Relaxed point defects in K2CaCu2Ge2Se6 (C2)

Each is one defect in a periodic cell, named by the atoms that it adds and removes. Nearby atoms may have rearranged, and its site needn't be the most stable one. Unless it was free, the lattice is the bulk crystal's, which may come from another functional.

Cu in place of one Ge atom (Ca4Cu9Ge7K8Se24, charge +3), loosely relaxed in r2SCAN:
52
Lattice="0 11.9283 0 -5.7449 5.9642 8.6772 8.0209 5.9642 8.6503" pbc="T T T"
Cu -0.25 7.603 1.446
Se 0.98 1.949 1.737
Se 1.17 5.858 2.041
K 2.338 3.809 4.326
K 2.339 8.018 4.288
K -1.066 9.845 4.251
K -1.099 13.927 4.317
Se 3.447 5.983 6.729
Se 0.032 7.88 6.708
Se -3.431 9.902 6.659
Se 3.502 10.021 6.674
Se -0.014 11.87 6.716
Se 0.052 15.895 6.678
Se -3.412 13.786 6.768
Se 3.443 13.908 6.831
Se -3.402 5.892 6.992
Cu -2.264 7.927 7.26
Cu 4.596 7.995 7.27
Cu 1.135 13.866 7.275
Ge 1.167 5.931 7.418
Ge -2.287 11.827 7.404
Ge 4.624 11.973 7.483
Ca 1.154 9.869 8.6
Ca -5.666 10.093 8.601
Ca -2.063 15.726 8.658
Ca 4.571 15.908 8.711
Cu 7.017 7.202 9.207
Se -4.873 15.569 9.534
Ge -2.346 11.798 9.837
Ge 1.133 17.841 9.848
Cu -2.531 7.755 9.943
Ge 4.486 11.821 9.894
Cu 4.597 7.797 10.105
Cu 1.16 13.857 10.066
Se -1.279 9.737 10.44
Se 2.278 7.88 10.537
Se 5.711 9.871 10.491
Se 2.23 11.803 10.611
Se -1.122 13.683 10.633
Se 2.268 15.882 10.585
Se -1.13 17.834 10.623
Se 5.803 17.814 10.627
Se 5.548 13.777 10.695
K -0.014 19.99 12.972
K 3.502 9.847 13.056
K 3.34 13.762 13.127
K 0.134 15.898 13.084
Se 1.075 21.983 15.413
Se 1.185 18.134 15.465
Se 1.151 13.823 15.649
Cu 2.342 20.118 16.285
Ge 2.51 11.478 16.662

Cu in place of one Ge atom (Ca4Cu9Ge7K8Se24, charge -1), relaxed in r2SCAN:
52
Lattice="0 11.9283 0 -5.7449 5.9642 8.6772 8.0209 5.9642 8.6503" pbc="T T T"
Se 1.216 1.866 1.447
Cu 0.052 11.759 1.392
Cu 0.06 7.822 1.513
Se 1.192 5.786 1.942
Se 1.191 9.822 2.029
K -1.204 9.883 4.221
K -1.095 13.821 4.163
K 2.225 3.713 4.251
K 2.272 7.901 4.315
Se 3.354 5.847 6.661
Se 3.419 9.909 6.718
Se -3.474 9.958 6.672
Se -0.027 11.851 6.682
Se -3.529 5.915 6.832
Se -0.038 7.863 6.793
Se -3.415 13.845 6.802
Se 3.425 13.838 6.777
Se -0.112 15.873 6.751
Cu 4.523 7.852 7.242
Cu 1.096 13.888 7.211
Cu -2.366 7.931 7.267
Ge 1.101 5.873 7.442
Ge -2.285 11.861 7.443
Ge 4.579 11.868 7.436
Ca 1.152 9.879 8.634
Ca 4.595 15.873 8.668
Ca -2.418 15.874 8.793
Ge -2.292 11.832 9.876
Ge 4.577 11.86 9.866
Ge 1.137 17.81 9.879
Cu -2.217 7.91 10.068
Cu 4.569 7.894 10.071
Cu 1.162 13.837 10.079
Se 5.742 17.83 10.39
Se 2.25 7.875 10.546
Se 5.741 9.91 10.549
Se -1.147 13.796 10.549
Se 5.742 13.806 10.528
Se -1.073 9.924 10.602
Se 2.313 11.823 10.609
Se 2.302 15.851 10.58
Se -1.1 17.826 10.68
K 3.463 9.835 13.042
K 3.429 13.861 13.008
K -0.013 15.765 13.003
K 0.024 19.974 13.048
Se 1.098 17.891 15.348
Se 1.104 13.833 15.473
Se 1.179 21.928 15.547
Cu 2.288 19.885 15.975
Ge 2.277 11.987 16.41
Ca 2.258 15.891 17.255

Cu in place of one Ge atom (Ca4Cu9Ge7K8Se24, charge -3), relaxed in r2SCAN:
52
Lattice="0 11.9283 0 -5.7449 5.9642 8.6772 8.0209 5.9642 8.6503" pbc="T T T"
Cu 0.083 7.858 1.438
Cu -0.051 11.856 1.466
Se 1.194 1.924 1.921
Se 1.18 5.809 1.903
Se 1.159 9.851 1.972
K -1.151 9.891 4.222
K -1.103 13.842 4.216
K 2.271 3.816 4.292
K 2.289 7.944 4.257
Se -3.475 5.9 6.642
Se 3.399 5.89 6.675
Se -3.44 9.906 6.721
Se 3.39 9.944 6.707
Se -0.024 11.849 6.703
Se 0.025 7.868 6.761
Se -3.442 13.82 6.77
Se 3.46 13.874 6.84
Se -0.066 15.865 6.757
Cu -2.31 7.869 7.238
Cu 4.576 7.918 7.209
Cu 1.129 13.87 7.238
Ge 1.142 5.879 7.44
Ge -2.297 11.858 7.442
Ge 4.595 11.868 7.445
Ca 1.142 9.878 8.635
Ca -5.717 9.666 8.691
Ca -2.514 15.942 8.7
Ca 4.788 15.975 8.686
Ge -2.303 11.859 9.87
Ge 4.585 11.856 9.868
Ge 1.11 17.794 9.872
Cu 4.506 7.868 10.123
Cu -2.266 7.962 10.135
Cu 1.152 13.838 10.076
Se 2.172 7.88 10.547
Se 5.709 9.877 10.535
Se 5.766 13.799 10.521
Se -1.17 13.859 10.482
Se 2.323 15.844 10.528
Se -1.051 9.973 10.601
Se 2.308 11.824 10.601
Se -1.148 17.827 10.625
Se 5.633 17.832 10.674
K 3.452 9.819 13.014
K 3.437 13.884 13.002
K -0.008 15.767 12.988
K -0.049 19.864 13.038
Se 1.125 13.82 15.329
Se 1.128 21.853 15.28
Se 1.121 17.786 15.41
Cu 2.233 19.858 15.874
Ge 2.285 11.868 16.447

Cu in place of one Ge atom (Ca4Cu9Ge7K8Se24, charge +2, atomic moments summing to 0.8 μB), relaxed in r2SCAN:
52
Lattice="0 11.9283 0 -5.7449 5.9642 8.6772 8.0209 5.9642 8.6503" pbc="T T T"
Cu -0.245 7.635 1.417
Se 1.05 1.987 1.813
Se 1.187 5.905 2.061
K 2.339 3.838 4.322
K 2.324 8.036 4.292
K -1.12 9.812 4.267
K -1.087 13.874 4.299
Se 3.442 5.962 6.713
Se 0.021 7.87 6.729
Se -3.444 9.897 6.704
Se 3.489 10 6.678
Se -0.014 11.848 6.716
Se -3.407 13.776 6.718
Se 0.048 15.888 6.662
Se 3.445 13.883 6.8
Se -3.436 5.892 6.915
Cu 1.133 13.856 7.243
Cu -2.28 7.912 7.266
Cu 4.592 7.981 7.252
Ge 1.169 5.916 7.416
Ge -2.284 11.834 7.419
Ge 4.612 11.95 7.482
Ca 1.148 9.867 8.603
Ca -2.11 15.773 8.607
Ca -5.659 10.084 8.667
Ca 4.576 15.869 8.687
Cu 7.107 7.189 9.315
Se -4.911 15.614 9.505
Ge 1.145 17.831 9.845
Ge 4.466 11.807 9.893
Ge -2.327 11.855 9.853
Cu -2.452 7.861 10.01
Cu 4.628 7.769 10.127
Cu 1.153 13.86 10.079
Se 2.296 7.875 10.526
Se -1.199 9.848 10.508
Se 5.706 9.869 10.514
Se 2.208 11.794 10.613
Se -1.144 13.777 10.602
Se 2.28 15.876 10.59
Se 5.786 17.751 10.608
Se -1.123 17.853 10.609
Se 5.542 13.757 10.686
K 3.502 9.847 13.038
K -0.002 19.947 12.972
K 3.313 13.774 13.123
K 0.124 15.88 13.086
Se 1.049 21.962 15.34
Se 1.173 18.08 15.487
Se 1.16 13.783 15.732
Cu 2.344 20.118 16.237
Ge 2.459 11.493 16.583

Cu in place of one Ge atom (Ca4Cu9Ge7K8Se24, charge -2, atomic moments summing to 0.7 μB), relaxed in r2SCAN:
52
Lattice="0 11.9283 0 -5.7449 5.9642 8.6772 8.0209 5.9642 8.6503" pbc="T T T"
Cu -0.006 11.817 1.419
Cu 0.056 7.852 1.496
Se 1.214 1.911 1.681
Se 1.183 5.81 1.919
Se 1.173 9.845 2.003
K -1.178 9.874 4.231
K -1.078 13.842 4.179
K 2.239 3.751 4.254
K 2.271 7.917 4.292
Se -3.506 5.918 6.746
Se 3.372 5.867 6.67
Se -3.458 9.942 6.695
Se 3.407 9.916 6.714
Se -0.025 11.851 6.692
Se -0.019 7.866 6.789
Se -3.433 13.838 6.788
Se 3.447 13.856 6.808
Se -0.089 15.865 6.758
Cu 4.568 7.875 7.214
Cu 1.119 13.877 7.227
Cu -2.351 7.917 7.293
Ge 1.116 5.876 7.44
Ge -2.29 11.868 7.442
Ge 4.584 11.862 7.436
Ca 1.147 9.877 8.632
Ca -2.468 15.913 8.748
Ca 4.688 15.927 8.686
Ge -2.299 11.849 9.873
Ge 4.584 11.855 9.862
Ge 1.126 17.8 9.873
Cu -2.217 7.947 10.11
Cu 4.541 7.874 10.072
Cu 1.155 13.833 10.084
Se 2.215 7.877 10.538
Se 5.722 9.887 10.531
Se -1.163 13.833 10.51
Se 5.74 13.805 10.529
Se -1.048 9.966 10.607
Se 2.316 11.821 10.602
Se 2.311 15.844 10.554
Se 5.683 17.824 10.561
Se -1.118 17.825 10.656
K 3.457 9.827 13.029
K 3.434 13.872 13.004
K -0.014 15.756 12.998
K -0.004 19.927 13.036
Se 1.137 13.812 15.402
Se 1.103 17.827 15.368
Se 1.145 21.879 15.408
Cu 2.253 19.858 15.919
Ge 2.283 11.906 16.412
Ca 2.281 15.771 17.29

Cu in place of one Se atom (Ca4Cu9Ge8K8Se23, charge +1), loosely relaxed in r2SCAN:
52
Lattice="0 11.9283 0 -5.7449 5.9642 8.6772 8.0209 5.9642 8.6503" pbc="T T T"
Ge 0.022 11.806 1.23
Cu 0.058 7.879 1.457
Se 1.265 9.885 1.93
Se 1.096 1.859 1.972
Se 1.209 5.856 1.964
K 2.29 3.776 4.367
K 2.303 7.864 4.386
K -1.096 9.736 4.372
K -1.17 13.905 4.378
Se -3.52 5.699 6.647
Se 3.451 5.817 6.71
Se 3.458 9.875 6.736
Se -0.016 11.772 6.7
Se -3.491 13.645 6.721
Se 3.458 13.79 6.822
Se 0.004 15.811 6.782
Se 0.054 7.795 6.987
Se -3.441 9.711 7.059
Cu -2.275 7.589 7.172
Cu 4.552 7.838 7.331
Cu 1.136 13.783 7.261
Ge -2.251 11.772 7.48
Ge 4.603 11.824 7.481
Ge 1.252 5.748 7.613
Ca -2.364 15.644 8.529
Ca 7.843 9.846 8.748
Ca 1.313 10 8.705
Ca 4.512 15.843 8.759
Cu -0.713 7.741 9.303
Cu -2.987 8.804 9.302
Ge -2.283 11.87 9.894
Ge 4.592 11.862 9.913
Ge 0.884 17.889 10.014
Cu 4.687 7.859 10.077
Cu 1.196 13.929 10.111
Se 2.35 7.854 10.441
Se -1.14 9.797 10.575
Se -1.135 13.836 10.575
Se 5.754 13.82 10.568
Se 5.71 9.929 10.709
Se 2.33 11.925 10.672
Se 2.232 15.955 10.701
Se 5.801 17.763 10.665
K 3.296 9.726 12.961
K 3.447 13.946 13.031
K 0.019 19.809 13.007
K 0.01 15.688 13.063
Se 1.107 17.758 15.392
Se 1.135 13.762 15.506
Se 1.066 21.762 15.493
Cu 2.24 19.772 15.965
Ge 2.263 11.776 16.137

Cu in place of one Se atom (Ca4Cu9Ge8K8Se23, charge +3), loosely relaxed in r2SCAN:
52
Lattice="0 11.9283 0 -5.7449 5.9642 8.6772 8.0209 5.9642 8.6503" pbc="T T T"
Ca 0.205 3.823 0.27
Se 1.082 1.576 2.074
Se 1.212 5.925 2.055
K 2.395 3.811 4.302
K -1.179 9.863 4.339
K 2.252 7.935 4.405
K -1.255 13.941 4.375
Se 0.048 15.904 6.589
Se 3.406 5.881 6.748
Se 3.431 9.943 6.711
Se -3.574 9.995 6.709
Se -0.072 11.875 6.695
Se 3.433 13.797 6.811
Se -3.431 13.871 6.853
Se -0.039 7.911 7.041
Se -3.423 5.834 7.057
Cu -2.404 8.046 7.229
Cu 1.105 13.866 7.219
Se 6.806 7.734 7.38
Cu 4.403 7.919 7.385
Ge 1.166 5.856 7.477
Ge -2.311 11.871 7.483
Ge 4.54 11.854 7.571
Ca -1.935 15.627 8.619
Ca 1.241 10.104 8.699
Ca 4.489 15.745 8.712
Cu -3.072 6.695 9.27
Cu 7.5 12.744 9.293
Cu -0.923 8.005 9.361
Ge 7.367 18.355 9.619
Ge -2.289 11.832 9.911
Ge 1.124 17.713 9.897
Ge 4.516 11.847 9.987
Cu 4.303 7.98 10.129
Cu 1.128 13.842 10.212
Se 2.018 7.871 10.569
Se 5.669 9.846 10.577
Se 5.789 13.761 10.591
Se -1.199 17.763 10.6
Se -1.026 9.982 10.664
Se -1.19 13.803 10.687
Se 2.298 15.835 10.708
Se 5.397 17.833 10.691
Se 2.294 11.859 10.802
K 3.381 9.71 12.995
K -0.131 19.692 13.041
K 3.505 13.804 13.094
K 0.129 15.667 13.215
Se 0.977 21.748 15.318
Se 1.162 17.772 15.759
Cu 2.275 19.857 15.76
Ge 2.272 11.527 16.191

Cu in place of one Se atom (Ca4Cu9Ge8K8Se23, charge -1), loosely relaxed in r2SCAN:
52
Lattice="0 11.9283 0 -5.7449 5.9642 8.6772 8.0209 5.9642 8.6503" pbc="T T T"
Ge -0.09 11.926 1.307
Cu 0.008 7.804 1.442
Se 1.082 9.851 1.884
Se 1.248 5.868 1.986
K 2.356 3.871 4.402
K 2.331 7.913 4.379
K -1.15 9.664 4.432
K -1.153 13.861 4.366
Se -3.632 5.746 6.564
Se 3.415 9.878 6.722
Se -0.025 11.807 6.731
Se 3.404 5.834 6.842
Se 0.035 7.687 6.799
Se -3.448 13.842 6.795
Se 3.463 13.759 6.771
Se 0.001 15.827 6.781
Se -3.261 9.778 7.221
Cu 1.144 13.82 7.242
Cu 4.545 7.86 7.308
Ge 4.599 11.797 7.457
Ge -2.251 11.939 7.562
Cu -2.173 7.231 7.692
Ge 1.168 5.79 7.754
Ca 1.12 9.756 8.668
Ca 7.978 9.879 8.658
Ca 4.628 15.763 8.67
Ca -2.352 16.053 8.661
Cu -2.349 9.033 9.317
Ge 4.583 11.771 9.887
Ge -2.204 12.141 9.972
Cu -4.032 7.307 10.117
Cu 4.573 7.768 10.116
Cu 1.275 13.865 10.158
Se -1.826 18.732 10.154
Ge 0.965 17.6 10.263
Se 2.248 7.779 10.509
Se -1.071 14.153 10.536
Se 5.758 9.796 10.573
Se 2.315 11.765 10.586
Se 5.735 13.706 10.578
Se 2.571 15.766 10.673
Se 5.686 17.682 10.703
Se -0.985 10.321 10.791
K -0.11 19.751 12.847
K 3.328 9.667 12.908
K 3.464 13.856 13.072
K 0.121 15.755 13.05
Se 1.018 21.784 15.302
Se 1.131 17.791 15.393
Se 1.126 13.801 15.494
Cu 2.247 19.844 15.889
Ge 2.183 11.755 16.177

Cu in place of one Se atom (Ca4Cu9Ge8K8Se23, charge -3), loosely relaxed in r2SCAN:
52
Lattice="0 11.9283 0 -5.7449 5.9642 8.6772 8.0209 5.9642 8.6503" pbc="T T T"
Ge -0.001 11.815 0.874
Cu -0.183 7.955 1.419
Se 1.147 9.88 1.789
Se 1.04 5.985 1.888
Se 0.835 1.868 1.964
K 2.291 3.805 4.153
K 2.478 7.882 4.157
K -1.053 9.824 4.306
K -1.256 13.764 4.385
Se 0.422 7.864 6.51
Se 3.435 5.781 6.679
Se 3.323 9.954 6.678
Se -3.523 13.664 6.714
Se 0.02 15.818 6.658
Se -0.085 11.803 6.818
Se 3.43 13.777 6.764
Se -3.396 9.858 7.052
Cu 1.115 13.81 7.216
Cu 4.383 7.884 7.268
Cu -1.694 8.213 7.267
Ge 4.549 11.814 7.474
Ge 1.196 5.817 7.554
Ge -2.274 11.877 7.822
Se -2.746 6.178 7.913
Ca -2.279 15.51 8.57
Ca 1.105 9.75 8.691
Ca 4.541 15.821 8.651
Ca 7.897 9.905 8.772
Cu -3.161 8.408 9.213
Cu -1.197 6.829 9.565
Ge 4.481 11.815 9.92
Cu 4.744 7.812 9.988
Ge 0.934 17.866 10.08
Cu 1.296 13.981 10.217
Se -1.129 9.058 10.392
Ge -2.182 11.819 10.357
Se 2.441 7.83 10.468
Se 5.815 17.693 10.505
Se 2.21 11.837 10.642
Se 5.547 13.817 10.622
Se -1.01 14.134 10.613
Se 5.676 9.92 10.708
Se 2.428 15.97 10.663
K 3.312 9.8 13.039
K 0.086 19.782 13.027
K 0.067 15.819 13.067
K 3.387 13.955 13.176
Se 1.081 17.791 15.443
Se 0.974 21.757 15.42
Se 0.966 13.912 15.586
Ge 2.427 11.883 15.686
Cu 2.212 19.838 15.974

Cu in place of one Se atom (Ca4Cu9Ge8K8Se23, charge +2, atomic moments summing to 0.7 μB), relaxed in r2SCAN:
52
Lattice="0 11.9283 0 -5.7449 5.9642 8.6772 8.0209 5.9642 8.6503" pbc="T T T"
Ca 0.087 3.683 0.138
Se 1.177 5.788 2.039
Se 0.945 1.536 2.173
K 2.374 3.7 4.276
K 2.308 7.79 4.433
K -0.966 9.766 4.436
K -1.287 13.906 4.456
Se 0.097 15.941 6.622
Se 3.462 9.879 6.74
Se -3.528 9.995 6.696
Se 3.495 5.903 6.825
Se -0.044 11.895 6.77
Se 3.448 13.781 6.807
Se -3.428 13.893 6.908
Se -0.057 7.908 7.068
Se -3.568 5.849 7.172
Cu 4.72 7.907 7.244
Cu -2.465 7.982 7.228
Cu 1.125 13.894 7.28
Ge 1.224 5.899 7.505
Ge -2.309 11.871 7.492
Ge 4.539 11.825 7.552
Ca -1.947 15.711 8.611
Ca 1.259 10.046 8.724
Ca 4.557 15.718 8.74
Cu 7.505 12.671 9.291
Cu -3.225 6.72 9.362
Cu -1.04 8.013 9.359
Ge 6.927 6.75 9.726
Ge -2.335 11.8 9.907
Ge 1.161 17.752 9.912
Ge 4.493 11.827 9.974
Cu 4.598 7.718 10.136
Cu 1.033 13.793 10.128
Se 2.236 7.835 10.578
Se 5.655 9.82 10.583
Se 5.812 13.698 10.6
Se 2.228 15.766 10.598
Se -1.183 17.84 10.607
Se -1.015 9.982 10.667
Se -1.269 13.799 10.655
Se 2.267 11.861 10.788
Se 5.365 17.49 11.021
K 3.552 13.92 12.979
K 0.01 15.821 13.035
K -0.011 19.804 13.05
K 3.406 9.827 13.08
Se 1.247 13.87 15.243
Se 1.007 21.841 15.395
Se 1.164 17.813 15.739
Cu 2.275 19.925 15.83
Ge 2.044 11.863 16.246

Cu in place of one Se atom (Ca4Cu9Ge8K8Se23, charge -2, atomic moments summing to 0.7 μB), loosely relaxed in r2SCAN:
52
Lattice="0 11.9283 0 -5.7449 5.9642 8.6772 8.0209 5.9642 8.6503" pbc="T T T"
Ge 0.01 11.811 0.891
Cu -0.1 7.915 1.424
Se 1.167 9.869 1.816
Se 1.086 5.914 1.943
Se 0.83 1.879 1.977
K 2.267 3.76 4.221
K 2.452 7.88 4.18
K -1.055 9.823 4.298
K -1.276 13.785 4.373
Se 0.411 7.884 6.537
Se 3.439 5.777 6.66
Se 3.329 9.96 6.678
Se -3.54 13.7 6.715
Se -0.002 15.827 6.697
Se -0.077 11.817 6.778
Se 3.433 13.796 6.786
Se -3.408 9.807 7.017
Cu 1.118 13.824 7.224
Cu 4.384 7.886 7.26
Cu -1.72 8.144 7.26
Ge 1.212 5.829 7.522
Ge 4.547 11.824 7.477
Ge -2.299 11.852 7.661
Se -2.732 6.187 8.079
Ca -2.262 15.486 8.63
Ca 1.129 9.807 8.675
Ca 4.538 15.838 8.669
Ca 7.878 9.873 8.759
Cu -3.122 8.401 9.258
Cu -1.173 6.891 9.696
Ge 4.513 11.823 9.918
Cu 4.769 7.816 9.956
Ge 0.957 17.934 10.008
Ge -2.244 11.758 10.146
Cu 1.27 13.968 10.171
Se 2.46 7.863 10.428
Se -1.168 9.256 10.44
Se 5.818 17.696 10.515
Se 2.242 11.863 10.642
Se 5.609 13.811 10.604
Se -1.026 13.927 10.649
Se 2.326 15.999 10.647
Se 5.685 9.924 10.712
K 3.303 9.818 13.027
K 0.087 19.801 13.025
K 3.382 13.962 13.131
K 0.033 15.786 13.076
Se 1.079 17.785 15.446
Se 0.971 21.763 15.426
Se 0.969 13.893 15.585
Ge 2.425 11.874 15.698
Cu 2.193 19.837 15.965

Ge in place of one K atom (Ca4Cu8Ge9K7Se24, charge +1), relaxed in r2SCAN:
52
Lattice="0 11.9283 0 -5.7449 5.9642 8.6772 8.0209 5.9642 8.6503" pbc="T T T"
Ge -0.04 11.821 1.205
Cu 0.013 7.899 1.426
Se 1.105 1.885 1.839
Se 1.141 5.86 1.925
Se 1.159 9.911 1.89
K 2.27 3.789 4.278
K 2.157 8.001 4.295
K -1.183 13.8 4.265
Ge -1.139 9.717 5.379
Se 3.415 5.856 6.624
Se -3.464 10.038 6.583
Se -3.454 6.004 6.724
Se 3.421 9.898 6.707
Se -0.105 11.764 6.675
Se 3.478 13.779 6.726
Se -0.06 15.813 6.715
Se -3.471 13.906 6.76
Se 0.056 7.888 6.899
Cu 4.565 7.873 7.198
Cu -2.281 8.055 7.191
Cu 1.219 13.921 7.31
Ge 1.204 5.762 7.44
Ge 4.625 11.819 7.426
Ge -2.365 11.991 7.51
Ca 4.635 15.812 8.626
Ca 1.248 9.897 8.727
Ca 7.942 9.854 8.661
Ca -2.348 15.906 8.667
Ge 4.606 11.868 9.849
Ge -2.338 11.846 9.923
Ge 1.136 17.812 9.87
Cu 4.64 7.845 10.039
Cu 1.141 13.844 10.034
Cu -2.328 7.866 10.077
Se 2.315 7.826 10.514
Se -1.152 9.877 10.486
Se -1.174 13.822 10.496
Se 5.737 13.816 10.546
Se 2.302 15.85 10.507
Se 5.729 9.892 10.568
Se 2.334 11.874 10.594
Se -1.124 17.815 10.599
Se 5.735 17.752 10.599
K 3.485 13.977 12.91
K 3.447 9.887 12.965
K -0.026 15.75 12.964
K 0.032 19.889 12.961
Se 1.135 21.883 15.339
Se 1.142 13.844 15.403
Se 1.144 17.815 15.353
Cu 2.225 19.863 15.93
Ge 2.284 11.895 16.108

Ge in place of one K atom (Ca4Cu8Ge9K7Se24, charge -1), loosely relaxed in r2SCAN:
52
Lattice="0 11.9283 0 -5.7449 5.9642 8.6772 8.0209 5.9642 8.6503" pbc="T T T"
Ge 0.068 11.987 1.093
Se 1.16 2.013 1.806
Se 1.393 10.199 2.009
Se 1.212 5.99 2.124
Ge -0.994 9.378 2.844
K 2.337 3.86 4.407
K -1.105 13.738 4.361
K 2.066 8.188 4.466
Se -3.462 5.87 6.7
Se 3.347 6.024 6.675
Se -0.036 15.917 6.665
Se -3.557 9.936 6.844
Se -0.135 11.881 6.839
Se -0.082 7.904 6.888
Se 3.378 9.952 6.871
Se 3.349 13.78 6.892
Se -3.686 13.827 7.187
Cu -2.395 7.919 7.278
Cu 4.583 7.969 7.343
Cu 1.023 13.885 7.373
Ge 1.09 5.941 7.469
Ge -2.371 11.823 7.614
Ge 4.502 11.857 7.823
Ca 4.547 15.959 8.447
Ca -2.167 15.833 8.647
Ca 7.927 10.062 8.724
Ca 1.123 9.885 8.759
Cu -4.852 14.024 9.519
Se 6.439 14.099 9.567
Ge 1.136 17.711 9.892
Cu 4.518 7.687 10.023
Ge -2.302 11.8 10.034
Cu -2.259 7.847 10.071
Cu 1.103 13.736 10.204
Ge 4.565 11.872 10.388
Se 2.334 15.747 10.514
Se 2.257 7.719 10.619
Se 5.684 9.624 10.556
Se -1.132 17.74 10.642
Se 5.862 17.656 10.641
Se -1.136 9.84 10.697
Se -1.224 13.821 10.652
Se 2.087 11.679 10.795
K 3.653 13.946 12.939
K 3.486 9.68 13.019
K -0.04 15.714 13.064
K -0.113 19.758 13.052
Se 1.016 22.037 15.088
Se 0.922 17.809 15.398
Se 1.164 13.925 15.489
Ge 2.269 11.897 15.984
Cu 1.873 19.948 15.985

Ge in place of one K atom (Ca4Cu8Ge9K7Se24, charge -3), loosely relaxed in r2SCAN:
52
Lattice="0 11.9283 0 -5.7449 5.9642 8.6772 8.0209 5.9642 8.6503" pbc="T T T"
Ge 0.02 11.776 1.167
Cu 0.007 7.948 1.442
Se 1.322 9.901 1.771
Se 1.146 1.843 1.917
Se 1.126 5.92 2.024
Ge -0.816 13.734 4.015
K 2.408 3.976 4.269
K -1.153 10.073 4.342
K 2.185 8.038 4.397
Se -0.285 15.415 5.752
Se 3.36 13.839 6.494
Se 3.239 5.943 6.709
Se -3.441 5.964 6.676
Cu 1.032 13.739 6.742
Se 3.409 9.943 6.785
Se -0.002 8.058 6.881
Se -3.623 9.935 6.881
Se -3.488 13.818 6.866
Se -0.061 11.681 6.957
Cu 4.534 7.89 7.191
Cu -2.315 7.99 7.226
Ge 0.831 5.805 7.389
Ge -2.356 11.846 7.514
Ge 4.498 11.978 7.556
Ca -1.941 15.882 8.365
Ca 4.427 15.79 8.455
Ca 7.787 9.912 8.846
Ca 1.27 9.878 8.855
Ge 1.183 17.972 9.818
Ge -2.358 11.874 9.923
Ge 4.735 11.791 10.02
Cu -2.243 7.882 10.168
Cu 1.101 13.91 10.188
Cu 4.683 7.737 10.429
Se 5.739 17.583 10.361
Se -1.233 13.891 10.536
Se 5.706 14.019 10.453
Se 2.287 15.929 10.539
Se -1.135 9.93 10.625
Se -1.111 17.796 10.632
Se 2.327 11.946 10.699
Se 2.378 7.916 10.787
Se 6.086 9.432 11.245
K 3.493 14.015 12.94
K -0.022 15.823 13.014
K 0.029 19.839 13
K 3.549 9.844 13.075
Se 1.121 21.862 15.343
Se 1.046 17.818 15.429
Se 1.128 13.86 15.478
Cu 2.209 19.824 15.956
Ge 2.307 11.871 16.081

Ge in place of one K atom (Ca4Cu8Ge9K7Se24, charge -2, atomic moments summing to 0.7 μB), loosely relaxed in r2SCAN:
52
Lattice="0 11.9283 0 -5.7449 5.9642 8.6772 8.0209 5.9642 8.6503" pbc="T T T"
Ge -0.038 12.072 1.237
Se 1.274 2.125 1.833
Se 1.294 10.143 2.026
Se 1.243 5.99 2.091
Ge -1.095 9.39 2.882
K -1.084 13.722 4.311
K 2.37 3.888 4.414
K 2.062 8.19 4.457
Se -3.461 5.881 6.649
Se 3.344 6.024 6.704
Se -0.042 15.895 6.687
Se -3.534 9.933 6.842
Se -0.114 11.857 6.801
Se -0.073 7.902 6.904
Se 3.402 9.968 6.866
Se 3.368 13.793 6.913
Se -3.663 13.819 7.134
Cu -2.39 7.906 7.288
Cu 4.594 7.971 7.365
Cu 1.038 13.858 7.352
Ge 1.083 5.929 7.481
Ge -2.347 11.823 7.592
Ge 4.542 11.868 7.827
Ca 4.607 15.969 8.465
Ca -2.266 15.892 8.631
Ca 1.151 9.898 8.746
Ca 7.952 10.024 8.722
Cu -4.791 13.969 9.417
Se 6.489 14.097 9.531
Ge 1.11 17.702 9.9
Ge -2.271 11.812 10.015
Cu 4.455 7.595 10.076
Cu -2.173 7.905 10.109
Cu 1.094 13.735 10.184
Ge 4.631 11.861 10.388
Se 5.661 9.543 10.494
Se 2.305 15.742 10.501
Se 2.188 7.734 10.631
Se -1.228 13.857 10.6
Se -1.159 17.737 10.64
Se -1.049 9.904 10.724
Se 2.136 11.705 10.756
Se 5.585 17.494 10.848
K 3.664 13.975 12.933
K 3.49 9.697 12.999
K -0.029 15.701 13.061
K -0.151 19.731 13.069
Se 1.009 22.056 15.016
Se 0.954 17.81 15.392
Se 1.171 13.92 15.471
Cu 1.851 19.998 15.942
Ge 2.27 11.883 16.062

Ge in place of one Ca atom (Ca3Cu8Ge9K8Se24, charge -2), loosely relaxed in r2SCAN:
52
Lattice="0 11.9283 0 -5.7449 5.9642 8.6772 8.0209 5.9642 8.6503" pbc="T T T"
Ge 0 11.902 0.721
Cu 0.047 7.967 1.392
Se 1.08 1.95 1.656
Se 1.129 10.031 1.829
Se 1.181 5.976 2.059
K 2.262 3.846 4.298
K 2.319 8.066 4.272
K -1.172 9.85 4.28
K -1.093 13.838 4.268
Se -3.155 5.834 6.728
Se 3.438 5.921 6.719
Se 3.239 10.067 6.697
Se -0.06 11.794 6.748
Se 0.122 7.908 6.783
Se -3.485 9.848 6.823
Se -3.418 13.765 6.791
Se 3.425 13.851 6.82
Se 0.019 15.836 6.759
Cu -2.197 7.91 7.223
Cu 4.327 8.052 7.311
Cu 1.117 13.799 7.26
Ge 1.174 5.883 7.448
Ge 4.593 11.871 7.45
Ge -2.329 11.799 7.498
Ge 7.867 9.819 8.645
Ca 1.13 9.895 8.733
Ca 4.635 15.843 8.675
Ca -2.329 15.857 8.66
Ge -2.348 11.865 9.926
Ge 4.607 11.851 9.886
Ge 1.135 17.813 9.887
Cu -2.317 7.907 10.017
Cu 4.62 7.887 10.041
Cu 1.199 13.839 10.09
Se -1.124 13.827 10.53
Se 5.841 17.824 10.473
Se 2.301 7.851 10.562
Se -1.149 9.917 10.631
Se 5.762 9.9 10.604
Se 5.732 13.811 10.599
Se 2.32 15.871 10.62
Se -1.13 17.834 10.637
Se 2.346 11.833 10.667
K -0.037 15.736 13.045
K -0.009 19.857 13.035
K 3.436 9.826 13.109
K 3.423 13.86 13.119
Se 1.097 17.705 15.376
Ge 2.233 11.888 15.488
Se 1.087 21.527 15.543
Se 0.917 14.205 15.793
Cu 2.312 19.617 15.956
